Relaxed surfaces of La3NiZn3 (Imm2)

Miller indices refer to the conventional cell with roughly a = 3.8 Å, b = 4.6 Å, c = 19.6 Å. A slab's termination, or an adsorbate's site, needn't be the most stable one. Unless it was free, the lattice is the bulk crystal's, which may come from another functional.

A (001) slab (6 La, 2 Ni and 6 Zn atoms), relaxed in r2SCAN with the first 6 atoms held:
14
Lattice="3.8575 0 0 0 4.5961 0 0 0 32.2823" pbc="T T F"
Zn 1.929 0 12.355
Zn 1.929 2.298 13.808
La 0 0 14.814
La 1.929 2.298 17.468
Zn 0 0 18.299
Ni 0 2.298 19.482
La 0 0 7.834
Zn 1.929 2.298 8.669
Ni 1.929 0 9.808
La 0 2.298 11.1
La 1.929 0 20.749
Zn 0 2.298 22.005
Zn 0 0 23.451
La 1.929 2.298 24.395
